Relaxed structures: Fm-3m Ag(111) on P-3m1 HfSe2(0001)

7 cells of Ag(111) on 4 of HfSe2(0001), with [3-1-2] along [11-20]; the film is strained by −1.7% and −1.7% in the plane and +1.5% along its normal. The learned potential PET-MAD placed the film on the substrate, for up to three pairs of terminations. DFT then relaxed up to 6 Å on each side of the interface, with the rest of the substrate held and the rest of the film rigid, and the same atoms of each slab alone.

The interface (Ag35Hf16Se32), relaxed in r2SCAN+rVV10:
83
Lattice="7.5095 0 0 -3.7548 6.5034 0 0 0 48" pbc="T T F"
Se 1.875 1.083 7.042
Se 5.63 1.083 7.042
Se -0.002 4.334 7.042
Se 3.752 4.334 7.042
Hf 1.873 3.245 8.596
Hf 5.628 3.245 8.596
Hf -0.004 6.497 8.596
Hf 3.751 6.497 8.596
Se -0.002 2.17 10.147
Se 3.753 2.17 10.147
Se -1.879 5.422 10.147
Se 1.876 5.422 10.147
Se 1.877 1.084 13.253
Se 5.632 1.084 13.253
Se 0 4.336 13.253
Se 3.755 4.336 13.253
Hf 0 0 14.808
Hf 3.755 0 14.808
Hf -1.877 3.252 14.808
Hf 1.877 3.252 14.808
Se 0 2.168 16.363
Se 3.755 2.168 16.363
Se -1.877 5.419 16.363
Se 1.877 5.419 16.363
Se 1.877 1.084 19.443
Se 5.632 1.084 19.443
Se 0 4.336 19.443
Se 3.755 4.336 19.443
Hf 0 0 20.998
Hf 3.755 0 20.998
Hf -1.877 3.252 20.998
Hf 1.877 3.252 20.998
Se 0 2.168 22.553
Se 3.755 2.168 22.553
Se -1.877 5.419 22.553
Se 1.877 5.419 22.553
Se 1.885 1.068 25.611
Se 5.624 1.077 25.611
Se 0.001 4.327 25.621
Se 3.755 4.32 25.608
Hf 1.878 3.233 27.136
Hf 5.629 3.239 27.139
Hf 3.755 6.496 27.124
Hf 0.004 6.496 27.154
Se -0.004 2.15 28.748
Se -1.888 5.415 28.733
Se 1.892 5.4 28.731
Se 3.757 2.162 28.757
Ag 3.999 0.299 31.439
Ag 6.691 1.233 31.446
Ag 1.845 2.152 31.424
Ag 4.514 3.077 31.434
Ag -0.303 4.008 31.45
Ag 2.377 4.956 31.433
Ag -2.435 5.855 31.434
Ag 2.383 0.6 33.801
Ag 5.07 1.528 33.809
Ag 0.244 2.459 33.818
Ag 2.916 3.392 33.796
Ag -1.912 4.308 33.806
Ag 0.773 5.248 33.809
Ag 3.461 6.173 33.793
Ag 0.78 0.911 36.178
Ag 3.462 1.84 36.178
Ag -1.366 2.769 36.178
Ag 1.316 3.698 36.178
Ag 3.998 4.628 36.178
Ag -0.83 5.556 36.178
Ag 1.852 6.486 36.178
Ag 4.003 0.291 38.562
Ag 6.685 1.22 38.562
Ag 1.857 2.149 38.562
Ag 4.539 3.078 38.562
Ag -0.288 4.007 38.562
Ag 2.394 4.936 38.562
Ag -2.434 5.865 38.562
Ag 2.391 0.602 40.958
Ag 5.073 1.531 40.958
Ag 0.246 2.46 40.958
Ag 2.928 3.389 40.958
Ag -1.9 4.318 40.958
Ag 0.782 5.247 40.958
Ag 3.464 6.176 40.958

The strained slab of Fm-3m Ag(111) alone (Ag35), relaxed in r2SCAN+rVV10:
35
Lattice="7.5095 0 0 -3.7548 6.5034 0 0 0 23.04" pbc="T T F"
Ag 3.996 0.288 6.74
Ag 6.676 1.218 6.744
Ag 1.849 2.148 6.742
Ag 4.53 3.078 6.738
Ag -0.299 4.005 6.739
Ag 2.385 4.933 6.741
Ag -2.442 5.864 6.742
Ag 2.386 0.602 9.142
Ag 5.069 1.531 9.144
Ag 0.241 2.46 9.145
Ag 2.922 3.389 9.142
Ag -1.904 4.316 9.143
Ag 0.777 5.248 9.144
Ag 3.459 6.176 9.142
Ag 0.78 0.911 11.522
Ag 3.462 1.84 11.522
Ag -1.366 2.769 11.522
Ag 1.316 3.698 11.522
Ag 3.998 4.628 11.522
Ag -0.83 5.556 11.522
Ag 1.852 6.486 11.522
Ag 4.003 0.291 13.905
Ag 6.685 1.22 13.905
Ag 1.857 2.149 13.905
Ag 4.539 3.078 13.905
Ag -0.288 4.007 13.905
Ag 2.394 4.936 13.905
Ag -2.434 5.865 13.905
Ag 2.391 0.602 16.302
Ag 5.073 1.531 16.302
Ag 0.246 2.46 16.302
Ag 2.928 3.389 16.302
Ag -1.9 4.318 16.302
Ag 0.782 5.247 16.302
Ag 3.464 6.176 16.302
